Relaxed surfaces of Sr3GeO (Pnma)

Miller indices refer to the conventional cell with roughly a = 7.1 Å, b = 10.1 Å, c = 7.1 Å. A slab's termination, or an adsorbate's site, needn't be the most stable one. Unless it was free, the lattice is the bulk crystal's, which may come from another functional.

A (001) slab (12 Ge, 12 O and 36 Sr atoms), relaxed in r2SCAN+rVV10:
60
Lattice="7.1094 0 0 0 10.0599 0 0 0 36.3454" pbc="T T F"
Sr 4.838 5.04 7.98
Sr 4.838 10.05 7.98
Sr 0.191 2.515 9.133
O 6.907 0.031 9.312
O 6.907 4.999 9.312
Sr 0.047 7.545 9.404
Ge 3.769 2.515 9.511
Ge 3.717 7.545 9.452
Sr 2.001 0.053 10.738
Sr 2.001 4.977 10.738
Sr 5.593 0.188 11.373
Sr 5.593 4.842 11.373
Sr 3.657 7.545 12.618
Ge 0.169 2.515 12.805
Ge 7.092 7.545 12.784
O 3.545 5.047 12.863
O 3.545 10.043 12.863
Sr 3.452 2.515 13.061
Sr 1.566 5.272 14.383
Sr 1.566 9.818 14.383
Sr 5.1 5.224 14.872
Sr 5.1 9.866 14.872
Sr 7.095 2.515 16.015
O 0.007 0.008 16.396
Ge 3.701 2.515 16.388
O 0.007 5.022 16.396
Ge 3.462 7.545 16.378
Sr 0.052 7.545 16.739
Sr 2.008 0.266 17.948
Sr 2.008 4.764 17.948
Sr 5.562 0.266 18.397
Sr 5.562 4.764 18.397
Sr 3.607 7.545 19.607
O 3.562 0.008 19.949
O 3.562 5.022 19.949
Ge 0.146 2.515 19.957
Ge 7.016 7.545 19.967
Sr 3.541 2.515 20.33
Sr 1.545 5.224 21.473
Sr 1.545 9.866 21.473
Sr 5.121 5.272 21.963
Sr 5.121 9.818 21.963
Sr 7.006 2.515 23.285
Ge 3.724 2.515 23.541
O 7.1 5.047 23.483
O 7.1 10.043 23.483
Ge 3.537 7.545 23.561
Sr 0.102 7.545 23.727
Sr 2.038 0.188 24.972
Sr 2.038 4.842 24.972
Sr 5.555 0.053 25.608
Sr 5.555 4.977 25.608
Ge 0.214 2.515 26.834
Ge 0.162 7.545 26.893
Sr 3.602 7.545 26.941
O 3.352 0.031 27.034
O 3.352 4.999 27.034
Sr 3.745 2.515 27.212
Sr 1.283 5.04 28.365
Sr 1.283 10.05 28.365

A (101) slab (12 Ge, 12 O and 36 Sr atoms), relaxed in r2SCAN+rVV10 with the first 20 atoms held:
60
Lattice="10.0599 0 0 0 10.0541 0 0 0 28.4142" pbc="T T F"
Ge 2.515 7.465 12.727
Ge 2.515 2.393 12.772
Sr 5.329 5.296 12.846
Sr 9.761 5.296 12.846
Sr 0.299 9.785 12.849
Sr 4.731 9.785 12.849
Ge 7.545 2.634 12.924
Ge 7.545 7.616 12.969
Sr 7.545 0.253 15.036
Sr 0.299 2.515 15.092
Sr 4.731 2.515 15.092
Sr 2.515 5.353 15.109
O 0 0 15.361
O 5.03 0 15.361
O 0 5.027 15.361
O 5.03 5.027 15.361
Sr 7.545 4.701 15.614
Sr 5.329 7.539 15.63
Sr 9.761 7.539 15.63
Sr 2.515 9.801 15.687
Sr 5.208 0.133 7.696
Sr 9.881 0.133 7.696
Sr 0.152 4.868 7.689
Sr 4.878 4.868 7.689
Ge 2.515 7.45 8.181
Ge 7.545 7.608 8.197
Ge 2.515 2.545 8.269
Ge 7.545 2.462 8.28
Sr 2.515 0.021 10.112
Sr 7.545 5.019 10.103
Sr 0.024 7.527 10.128
Sr 5.006 7.527 10.128
O 5.049 5.029 10.322
O 10.041 5.029 10.322
O 0.004 10.028 10.326
O 5.026 10.028 10.326
Sr 5.069 2.501 10.504
Sr 10.021 2.501 10.504
Sr 2.515 4.963 10.511
Sr 7.545 10.021 10.532
Ge 2.515 2.391 17.833
Sr 5.285 0.331 17.861
Sr 9.805 0.331 17.861
Sr 0.315 4.738 17.895
Sr 4.715 4.738 17.895
Ge 2.515 7.463 17.941
Ge 7.545 2.579 18.091
Ge 7.545 7.598 18.092
Sr 0.096 7.556 20.116
Sr 4.934 7.556 20.116
Sr 2.515 0.115 20.166
Sr 7.545 5.062 20.16
O 5.053 0.047 20.265
O 10.037 0.047 20.265
O 0.058 5.001 20.302
O 4.972 5.001 20.302
Sr 7.545 10.004 20.579
Sr 5.098 2.526 20.767
Sr 9.992 2.526 20.767
Sr 2.515 5.012 20.824

A (213) slab (24 Ge, 24 O and 72 Sr atoms), relaxed in r2SCAN+rVV10 with the first 46 atoms held:
120
Lattice="14.2228 0 0 3.5455 18.4756 0 0 0 26.9052" pbc="T T F"
Ge 7.024 4.003 11.314
Sr 12.651 13.068 11.465
Sr 9.061 13.427 11.626
Sr 16.224 13.496 11.57
O 7.103 15.054 11.748
O 14.215 15.054 11.748
Sr 12.205 16.612 11.926
Sr 5.146 16.682 11.869
Sr 15.779 17.041 12.03
Sr 13.817 7.548 12.236
Ge 3.637 7.63 12.182
Ge 10.609 7.443 12.333
Sr 7.086 7.913 12.342
Sr 8.669 16.896 12.548
O 0 0 12.715
O 7.111 0 12.715
Sr 9.099 1.579 12.882
Sr 10.683 10.562 13.088
Ge 7.159 11.033 13.097
Ge 14.131 10.846 13.249
Sr 3.951 10.928 13.195
Sr 1.99 1.435 13.4
Sr 5.563 1.864 13.505
Sr 12.622 1.794 13.561
O 3.554 3.422 13.683
O 10.665 3.422 13.683
Sr 8.708 5.049 13.804
Sr 1.544 4.979 13.861
Sr 5.118 5.408 13.965
Ge 10.744 14.473 14.117
Sr 6.701 14.391 14.171
Ge 3.494 14.286 14.268
Sr 14.193 14.756 14.277
Sr 12.231 5.264 14.483
O 7.107 6.843 14.65
O 14.219 6.843 14.65
Sr 1.983 8.422 14.817
Sr 3.567 17.405 15.023
Ge 14.266 17.876 15.032
Sr 11.059 17.771 15.13
Ge 7.016 17.689 15.184
Sr 9.097 8.278 15.335
Sr 12.67 8.707 15.44
Sr 5.507 8.637 15.496
O 3.55 10.265 15.618
O 10.661 10.265 15.618
Sr 4.485 17.916 7.633
Sr 11.827 18.038 7.628
O 7.086 1.467 8.128
O 14.193 1.49 8.055
Sr 12.141 2.633 8.052
Sr 5.102 2.733 8.058
Sr 1.587 3.209 8.311
Sr 3.302 12.829 8.31
Sr 10.676 12.898 8.385
Ge 7.278 12.378 8.727
Sr 8.73 3.055 8.834
Ge 14.339 12.289 8.876
O 3.584 4.649 8.964
O 10.708 4.678 8.983
Sr 12.614 6.305 8.984
Sr 14.359 15.441 9.175
Sr 7.491 15.643 9.188
Ge 3.421 15.715 9.546
Ge 10.642 15.793 9.486
Sr 5.447 6.243 9.598
Sr 1.89 6.51 9.677
Sr 9.033 6.508 9.662
Sr 12.529 9.903 9.841
O 14.19 8.037 9.907
O 7.131 8.088 9.938
Sr 5.398 9.944 9.884
Ge 10.521 0.676 10.134
Sr 8.799 10.089 10.11
Ge 3.285 0.633 10.182
Sr 6.563 0.581 10.327
Sr 14.088 0.983 10.429
Sr 15.884 10.04 10.513
O 3.628 11.638 10.674
O 10.725 11.586 10.672
Sr 5.515 13.267 11.064
Sr 3.585 3.689 11.18
Ge 14.283 4.153 11.154
Sr 11.115 4.092 11.295
Sr 8.818 11.916 15.855
Sr 15.9 11.913 15.875
Ge 7.052 2.71 16.036
Sr 12.323 12.169 15.954
Sr 10.194 2.932 16.097
Ge 14.185 2.879 16.126
Sr 3.601 3.176 16.148
Sr 5.216 12.029 16.297
O 7.063 13.734 16.701
O 14.173 13.779 16.739
Ge 3.597 6.261 16.865
Sr 9.001 15.347 16.884
Ge 10.692 6.175 17.006
Sr 7.154 5.897 17.177
Sr 14.545 6.326 17.163
Sr 16.098 15.258 17.307
O 3.546 17.213 17.418
Sr 5.277 15.385 17.466
Sr 12.347 15.417 17.544
O 10.703 17.346 17.476
Sr 12.352 0.421 17.568
Sr 5.252 0.531 17.643
Ge 7.274 9.685 17.686
Ge 14.352 9.664 17.671
Sr 1.614 0.668 17.763
Sr 8.741 0.698 18.213
Sr 3.308 9.536 18.181
Sr 10.65 9.676 18.237
O 10.729 2.003 18.283
O 3.476 2.066 18.31
Ge 10.592 12.992 18.526
Ge 3.431 12.929 18.658
Sr 11.914 3.912 18.851
Sr 14.235 12.434 19.014
Sr 7.389 12.506 19.048
Sr 3.11 4.095 19.303

A (201) slab (16 Ge, 16 O and 48 Sr atoms), relaxed in r2SCAN+rVV10 with the first 32 atoms held:
80
Lattice="10.0599 0 0 0 15.8968 0 0 0 28.1442" pbc="T T F"
Sr 5.329 3.888 11.819
Sr 9.761 3.888 11.819
Sr 7.545 6.701 12.13
Ge 2.515 14.273 12.22
O 0 6.359 12.359
O 5.03 6.359 12.359
Ge 7.545 14.341 12.498
Sr 2.515 6.016 12.588
Sr 0.299 8.83 12.899
Sr 4.731 8.83 12.899
Sr 0.299 0.539 13.07
Sr 4.731 0.539 13.07
Ge 2.515 3.089 13.839
Sr 2.515 11.517 13.812
O 0 11.128 13.949
O 5.03 11.128 13.949
Ge 7.545 3.27 14.059
Sr 7.545 10.739 14.085
Sr 5.329 5.819 14.827
Sr 9.761 5.819 14.827
Sr 5.329 13.426 14.998
Sr 9.761 13.426 14.998
Sr 7.545 0.343 15.309
Ge 2.515 7.915 15.4
O 0 0 15.538
O 5.03 0 15.538
Ge 7.545 7.982 15.677
Sr 2.515 15.554 15.768
Sr 0.299 2.471 16.079
Sr 4.731 2.471 16.079
Sr 0.299 10.077 16.25
Sr 4.731 10.077 16.25
Ge 7.545 0.266 8.037
Sr 5.386 2.802 8.375
Sr 9.704 2.802 8.375
Sr 7.545 13.094 8.641
Sr 5.205 10.305 8.812
Sr 9.884 10.305 8.812
O 5.073 12.633 9.277
O 10.017 12.633 9.277
Ge 2.515 4.548 9.452
Sr 2.515 12.584 9.516
Ge 7.545 4.712 9.653
Sr 0.015 15.196 9.658
Sr 5.015 15.196 9.658
Sr 0.238 6.646 9.752
Sr 4.792 6.646 9.752
Ge 2.515 9.535 10.545
O 0.011 1.545 10.755
O 5.019 1.545 10.755
Sr 2.515 1.872 10.8
Ge 7.545 9.706 10.87
Sr 7.545 1.368 10.994
Sr 5.391 12.233 11.682
Sr 9.699 12.233 11.682
Sr 2.515 4.996 16.924
Sr 7.545 4.393 17.145
Ge 2.515 12.62 17.084
O 5.044 4.768 17.156
O 10.046 4.768 17.156
Ge 7.545 12.712 17.288
Sr 5.218 15.556 18.079
Sr 9.872 15.556 18.079
Sr 5.056 7.079 18.243
Sr 10.034 7.079 18.243
Ge 2.515 1.571 18.343
Sr 7.545 9.699 18.424
O 0.02 9.571 18.612
O 5.01 9.571 18.612
Ge 7.545 1.727 18.654
Sr 0.094 12.127 19.143
Sr 4.936 12.127 19.143
Sr 2.515 9.243 19.156
Sr 0.362 3.544 19.548
Sr 4.668 3.544 19.548
Ge 2.515 6.104 19.856
O 0.006 14.28 20.1
O 5.024 14.28 20.1
Sr 2.515 14.853 20.225
Sr 7.545 14.703 20.428

A (150) slab (24 Ge, 24 O and 72 Sr atoms), relaxed in r2SCAN+rVV10 with the first 44 atoms held:
120
Lattice="7.1092 0 0 0 36.9431 0 0 0 27.0439" pbc="T T F"
Ge 3.586 7.659 11.548
Sr 0.409 7.476 11.6
Ge 0.032 25.863 11.624
Sr 3.964 26.047 11.572
Sr 5.141 35.496 11.823
Sr 1.968 16.661 11.925
O 0 15.051 12.07
O 3.555 33.523 12.07
Sr 5.141 13.441 12.214
Sr 1.968 31.549 12.317
Ge 7.077 4.239 12.516
Sr 6.7 22.627 12.54
Sr 3.146 4.055 12.568
Ge 3.523 22.443 12.592
Sr 5.523 32.076 12.79
Sr 1.586 13.241 12.893
O 3.555 11.631 13.038
O 0 30.102 13.038
Sr 5.523 10.021 13.182
Sr 1.586 28.129 13.285
Sr 0.409 0.635 13.536
Ge 3.586 0.819 13.484
Sr 3.964 19.206 13.508
Ge 0.032 19.023 13.56
Sr 5.141 28.656 13.758
Sr 1.968 9.82 13.861
O 0 8.21 14.006
O 3.555 26.682 14.006
Sr 5.141 6.601 14.15
Sr 1.968 24.708 14.253
Ge 3.523 15.602 14.528
Sr 6.7 15.786 14.476
Sr 3.146 34.158 14.504
Ge 7.077 34.341 14.452
Sr 5.523 25.235 14.726
Sr 1.586 6.4 14.829
O 3.555 4.79 14.974
O 0 23.262 14.974
Sr 5.523 3.18 15.118
Sr 1.586 21.288 15.221
Sr 3.964 12.365 15.444
Ge 3.586 30.921 15.42
Ge 0.032 12.182 15.496
Sr 0.409 30.737 15.472
Sr 3.767 2.206 7.689
Sr 4.644 12.176 7.945
Sr 1.183 30.551 8.014
Ge 7.004 2.7 8.152
Sr 5.073 27.37 8.329
O 3.537 10.219 8.421
Sr 1.577 8.878 8.451
O 7.065 28.636 8.459
Sr 3.35 17.302 8.635
Sr 6.916 36.216 8.593
Sr 5.234 8.667 9.104
Ge 0.195 17.799 9.138
Sr 1.579 26.991 9.093
Ge 3.601 36.343 9.17
Sr 1.67 5.086 9.252
O 0.049 7.031 9.256
Sr 5.5 23.752 9.321
O 3.632 25.384 9.273
Sr 3.958 33.071 9.522
Sr 0.369 14.465 9.551
Sr 5.399 5.146 9.758
Ge 3.521 14.403 9.843
Ge 0.026 32.789 9.907
O 3.514 3.475 10.018
Sr 1.921 23.558 9.983
Sr 5.419 20.164 10.205
O 7.084 22.037 10.236
Sr 1.771 1.654 10.491
Ge 6.899 11.058 10.46
Ge 3.344 29.27 10.557
Sr 6.535 29.55 10.637
Sr 3.018 11.049 10.651
Sr 5.376 1.832 10.823
Sr 1.684 20.078 10.819
O 3.638 18.472 11.01
O 7.105 36.929 11.139
Sr 5.494 16.826 11.4
Sr 1.63 35.042 11.416
Sr 1.94 3.015 15.644
Sr 5.185 21.742 15.628
O 3.551 19.856 15.905
O 0.083 1.369 16.034
Sr 1.822 18.009 16.221
Sr 5.238 36.707 16.225
Sr 6.572 8.792 16.393
Sr 2.981 27.234 16.407
Ge 6.899 27.515 16.487
Ge 3.344 8.783 16.584
Sr 5.325 18.188 16.553
O 3.53 34.747 16.808
Sr 1.865 36.62 16.839
O 7.068 16.366 17.026
Ge 3.581 23.996 17.137
Sr 5.476 33.227 17.061
Ge 7.075 5.438 17.201
Sr 1.845 14.695 17.285
Sr 3.924 5.377 17.493
Sr 0.404 23.713 17.522
Sr 1.945 33.033 17.723
O 3.604 12.811 17.788
Sr 5.225 14.755 17.792
O 0.077 31.4 17.771
Ge 3.75 2.042 17.906
Sr 1.679 11.174 17.94
Ge 0.047 20.441 17.874
Sr 5.134 29.793 17.95
Sr 6.905 2.539 18.409
Sr 3.361 20.568 18.451
O 7.091 9.622 18.623
Sr 5.131 10.964 18.593
O 3.511 28.148 18.585
Sr 1.518 29.414 18.715
Ge 3.45 17.141 18.892
Sr 4.738 26.234 19.029
Sr 1.089 7.665 19.099
Sr 0.212 17.636 19.355

A (051) slab (24 Ge, 24 O and 72 Sr atoms), relaxed in r2SCAN+rVV10 with the first 46 atoms held:
120
Lattice="7.1094 0 0 0 36.9422 0 0 0 26.9116" pbc="T T F"
Sr 1.966 9.655 11.468
Sr 1.588 28.126 11.468
Sr 5.521 10.023 11.572
Sr 5.143 28.494 11.572
O 3.555 11.631 11.716
O 0 30.102 11.716
Sr 1.588 13.238 11.86
Sr 1.966 31.709 11.86
Sr 5.143 13.606 11.964
Sr 5.521 32.077 11.964
Ge 0.139 4.075 12.191
Ge 3.416 22.546 12.191
Sr 3.503 4.499 12.311
Sr 0.052 22.97 12.311
O 0 15.051 12.684
O 3.555 33.522 12.684
Sr 7.058 7.132 13.056
Sr 3.606 25.603 13.056
Ge 3.694 7.556 13.176
Ge 6.97 26.027 13.176
Sr 1.966 16.496 13.404
Sr 1.588 34.967 13.404
Sr 5.521 16.863 13.508
Sr 5.143 35.334 13.508
O 0 0 13.652
O 3.555 18.471 13.652
Sr 1.966 1.608 13.796
Sr 1.588 20.079 13.796
Sr 5.521 1.976 13.9
Sr 5.143 20.447 13.9
Ge 0.139 10.915 14.127
Ge 3.416 29.386 14.127
Sr 3.503 11.339 14.247
Sr 0.052 29.81 14.247
O 3.555 3.42 14.62
O 0 21.891 14.62
Sr 7.058 13.972 14.992
Sr 3.606 32.443 14.992
Ge 3.694 14.397 15.112
Ge 6.97 32.868 15.112
Sr 1.588 4.865 15.34
Sr 1.966 23.336 15.34
Sr 5.143 5.233 15.444
Sr 5.521 23.704 15.444
O 0 6.841 15.588
O 3.555 25.312 15.588
Sr 6.033 14.59 7.557
Sr 4.631 33.061 7.557
O 7.1 16.58 8.02
Sr 2.031 17.736 7.998
O 3.564 35.051 8.02
Sr 1.524 36.207 7.998
Sr 5.478 18.269 8.311
Sr 5.186 36.74 8.311
Sr 7.041 9.515 8.359
Sr 3.623 27.986 8.359
Ge 3.572 8.928 8.782
Ge 7.092 27.399 8.782
O 0.033 1.243 8.931
O 3.522 19.714 8.931
Sr 3.443 12.027 9.126
Sr 0.111 30.498 9.126
Sr 1.906 2.827 9.499
Ge 6.949 12.377 9.508
Sr 1.649 21.298 9.499
Ge 3.715 30.848 9.508
Sr 5.467 3.093 9.653
Sr 5.197 21.564 9.653
Sr 1.814 6.497 9.824
Sr 1.74 24.968 9.824
O 3.586 4.692 9.91
O 7.078 23.163 9.91
Sr 5.203 6.683 10.079
Ge 3.648 15.745 10.098
Sr 5.461 25.154 10.079
Ge 7.016 34.216 10.098
Sr 0.159 16.005 10.378
Sr 3.396 34.476 10.378
O 0.036 8.175 10.639
O 3.519 26.646 10.639
Sr 0.023 0.284 11.154
Ge 3.662 0.714 11.163
Sr 3.532 18.755 11.154
Ge 7.002 19.185 11.163
Sr 1.844 8.507 15.866
Sr 5.44 8.727 15.909
Ge 0.141 17.825 15.913
Sr 1.711 26.978 15.866
Sr 5.224 27.198 15.909
Ge 3.414 36.296 15.913
Sr 3.53 18.248 16.112
Sr 0.025 36.719 16.112
O 3.592 10.359 16.711
O 7.072 28.831 16.711
Ge 6.983 2.793 16.942
Ge 3.681 21.264 16.942
Sr 3.587 2.474 17.115
Sr 7.077 20.945 17.115
Sr 1.68 11.875 17.295
Sr 1.874 30.346 17.295
Sr 5.403 11.985 17.446
O 0.036 13.846 17.402
Sr 5.262 30.456 17.446
O 3.519 32.317 17.402
Sr 1.85 15.605 17.63
Sr 1.705 34.076 17.63
Ge 3.405 6.224 17.667
Sr 5.483 15.768 17.688
Ge 0.15 24.695 17.667
Sr 5.181 34.239 17.688
Sr 0.027 6.286 18.237
Sr 3.527 24.757 18.237
O 3.608 17.134 18.285
O 7.056 35.605 18.285
Ge 0.024 9.53 18.554
Ge 3.531 28.002 18.554
Sr 3.547 9.005 18.984
Sr 0.008 27.476 18.984
Sr 0.082 0.674 19.345
Sr 3.473 19.145 19.345

A (213) slab (24 Ge, 24 O and 72 Sr atoms), relaxed in r2SCAN+rVV10 with the first 44 atoms held:
120
Lattice="14.2228 0 0 3.5455 18.4756 0 0 0 26.858" pbc="T T F"
Ge 7.024 4.003 11.418
Sr 11.067 4.084 11.364
Sr 12.651 13.068 11.57
Sr 9.061 13.427 11.731
Sr 16.224 13.496 11.674
O 7.103 15.054 11.852
O 14.215 15.054 11.852
Sr 12.205 16.612 12.03
Sr 5.146 16.682 11.974
Sr 15.779 17.041 12.135
Sr 13.817 7.548 12.34
Ge 3.637 7.63 12.286
Ge 10.609 7.443 12.438
Sr 7.086 7.913 12.447
Sr 8.669 16.896 12.652
O 0 0 12.82
O 7.111 0 12.82
Sr 9.099 1.579 12.987
Sr 10.683 10.562 13.193
Ge 7.159 11.033 13.202
Sr 3.951 10.928 13.299
Ge 14.131 10.846 13.353
Sr 1.99 1.435 13.505
Sr 5.563 1.864 13.609
Sr 12.622 1.794 13.666
O 3.554 3.422 13.787
O 10.665 3.422 13.787
Sr 8.708 5.049 13.909
Sr 1.544 4.979 13.965
Sr 5.118 5.408 14.07
Ge 10.744 14.473 14.221
Sr 6.701 14.391 14.275
Ge 3.494 14.286 14.373
Sr 14.193 14.756 14.382
Sr 12.231 5.264 14.587
O 7.107 6.843 14.755
O 14.219 6.843 14.755
Sr 1.983 8.422 14.922
Sr 3.567 17.405 15.128
Ge 14.266 17.876 15.137
Sr 11.059 17.771 15.234
Ge 7.016 17.689 15.288
Sr 9.097 8.278 15.44
Sr 12.67 8.707 15.544
Sr 11.459 17.901 7.41
Sr 15.976 18.08 7.817
Sr 5.26 18.192 7.899
O 14.152 1.334 8.109
O 7.064 1.419 8.202
Sr 5.091 2.717 8.183
Sr 12.293 3.069 8.203
Sr 1.597 3.341 8.272
Sr 3.289 12.927 8.402
Sr 10.63 12.842 8.475
Sr 8.795 2.927 8.839
Ge 7.273 12.364 8.838
O 3.542 4.646 9.048
Ge 14.352 12.269 8.981
O 10.699 4.736 9.058
Sr 12.577 6.478 9.1
Sr 14.101 15.303 9.284
Sr 7.54 15.541 9.318
Ge 3.406 15.949 9.464
Ge 10.661 15.75 9.6
Sr 5.413 6.248 9.723
Sr 1.863 6.532 9.772
Sr 8.991 6.474 9.776
O 7.107 8.085 10.039
O 14.191 8.091 10.024
Sr 5.386 9.946 9.964
Sr 12.529 9.947 9.998
Sr 8.792 10.068 10.227
Ge 10.719 0.766 10.269
Ge 3.381 0.624 10.426
Sr 6.617 0.562 10.421
Sr 14.175 1.072 10.573
Sr 15.891 10.05 10.607
O 3.621 11.693 10.746
O 10.717 11.589 10.776
Ge 14.258 4.201 11.192
Sr 5.532 13.239 11.188
Sr 3.557 3.699 11.298
Sr 5.507 8.63 15.43
O 3.622 10.276 15.641
O 10.697 10.214 15.705
Sr 8.848 11.906 15.955
Sr 15.935 11.904 15.968
Ge 7.083 2.721 16.127
Sr 12.353 12.149 16.051
Sr 10.197 2.91 16.182
Ge 14.057 2.903 16.282
Sr 5.258 12.014 16.364
Sr 3.575 3.37 16.667
Ge 3.62 6.474 16.707
O 7.089 13.718 16.793
O 14.193 13.747 16.833
Sr 9.032 15.327 16.968
Ge 10.668 6.2 17.119
Sr 7.089 5.935 17.25
Sr 14.66 6.3 17.262
Sr 16.116 15.232 17.415
Sr 5.292 15.395 17.521
O 3.507 17.155 17.512
Sr 12.373 15.398 17.647
O 10.765 17.273 17.566
Sr 12.331 0.396 17.655
Sr 5.245 0.467 17.67
Ge 7.243 9.676 17.736
Ge 14.406 9.65 17.759
Sr 1.572 0.695 17.895
Sr 3.425 9.492 18.204
Sr 8.707 0.703 18.305
O 3.499 1.736 18.28
Sr 10.648 9.64 18.333
O 10.708 1.976 18.391
Ge 10.607 12.953 18.612
Ge 3.474 12.898 18.735
Sr 11.894 3.901 18.874
Sr 14.265 12.405 19.106
Sr 7.383 12.498 19.13

A (302) slab (24 Ge, 24 O and 72 Sr atoms), relaxed in r2SCAN+rVV10 with the first 46 atoms held:
120
Lattice="10.0599 0 0 0 25.6329 0 0 0 27.4026" pbc="T T F"
Sr 7.545 20.029 11.644
Sr 5.329 17.199 11.684
Sr 9.761 17.199 11.684
Ge 2.515 6.798 11.815
O 0 19.718 11.914
O 5.03 19.718 11.914
Ge 7.545 7.005 12.012
Sr 0.299 22.237 12.143
Sr 4.731 22.237 12.143
Sr 2.515 19.406 12.183
Sr 5.329 9.63 12.458
Sr 9.761 9.63 12.458
Sr 2.515 25.016 12.716
Ge 2.515 11.78 12.766
O 0 24.647 12.899
O 5.03 24.647 12.899
Ge 7.545 11.881 13.033
Sr 7.545 24.278 13.083
Sr 0.299 14.031 13.341
Sr 4.731 14.031 13.341
Sr 7.545 4.255 13.615
Sr 5.329 1.425 13.656
Sr 9.761 1.425 13.656
Ge 2.515 16.657 13.787
O 0 3.944 13.885
O 5.03 3.944 13.885
Ge 7.545 16.864 13.983
Sr 0.299 6.463 14.115
Sr 4.731 6.463 14.115
Sr 2.515 3.632 14.155
Sr 5.329 19.489 14.43
Sr 9.761 19.489 14.43
Sr 2.515 9.242 14.687
Ge 2.515 21.639 14.738
O 0 8.873 14.871
O 5.03 8.873 14.871
Ge 7.545 21.74 15.004
Sr 7.545 8.504 15.055
Sr 0.299 23.89 15.313
Sr 4.731 23.89 15.313
Sr 5.329 11.284 15.627
Sr 9.761 11.284 15.627
Sr 7.545 14.114 15.587
Ge 2.515 0.883 15.759
O 0 13.803 15.857
O 5.03 13.803 15.857
Sr 7.545 0.291 7.855
Sr 5.162 23.264 7.881
Sr 9.928 23.264 7.881
Sr 0.146 2.624 7.971
Sr 4.884 2.624 7.971
O 5.065 0.043 8.108
O 10.025 0.043 8.108
Sr 2.515 0.021 8.287
Ge 7.545 13.092 8.418
Sr 5.388 15.649 8.443
Sr 9.702 15.649 8.443
Sr 2.515 5.056 8.911
O 0.019 4.845 9.079
O 5.011 4.845 9.079
Sr 7.545 4.689 9.186
Sr 7.545 10.074 9.323
Ge 2.515 17.564 9.302
Sr 0.235 19.678 9.283
Sr 4.795 19.678 9.283
Ge 7.545 17.756 9.443
Ge 2.515 22.741 9.726
Sr 5.189 7.313 9.812
Sr 9.901 7.313 9.812
O 5.06 9.774 10.037
O 10.029 9.774 10.037
Ge 7.545 22.955 9.973
Sr 2.515 9.706 10.216
Sr 5.034 12.323 10.165
Sr 10.056 12.323 10.165
Sr 5.294 25.517 10.552
Sr 9.796 25.517 10.552
Ge 2.515 1.962 10.822
O 0.005 14.749 10.917
O 5.025 14.749 10.917
Sr 2.515 15.035 10.926
Ge 7.545 2.064 11.061
Sr 7.545 14.597 11.191
Sr 0.239 4.095 11.4
Sr 4.791 4.095 11.4
Ge 7.545 0.958 15.992
Sr 2.515 13.612 16.012
Sr 0.141 16.288 16.139
Sr 4.889 16.288 16.139
Sr 5.18 3.966 16.446
Sr 9.91 3.966 16.446
Ge 2.515 5.96 16.473
Sr 2.515 18.828 16.572
Ge 7.545 5.948 16.654
Sr 7.545 18.514 16.902
O 5.052 18.761 16.856
O 10.038 18.761 16.856
Sr 0.213 8.193 17.423
Sr 4.816 8.193 17.423
Ge 2.515 10.834 17.412
Sr 7.545 23.764 17.534
Sr 0.036 21.164 17.643
Sr 4.994 21.164 17.643
Ge 7.545 10.912 17.653
O 0.036 23.694 17.725
O 4.994 23.694 17.725
Sr 0.111 0.664 17.889
Sr 4.919 0.664 17.889
Ge 2.515 15.75 18.309
Sr 2.515 23.442 18.345
Ge 7.545 15.866 18.419
Sr 5.181 13.442 18.455
Sr 9.909 13.442 18.455
O 0.023 2.914 18.592
O 5.006 2.914 18.592
Sr 2.515 3.54 18.671
Sr 7.545 3.352 18.812
Sr 0.354 17.793 19.364
Sr 4.675 17.793 19.364
Ge 2.515 20.368 19.379
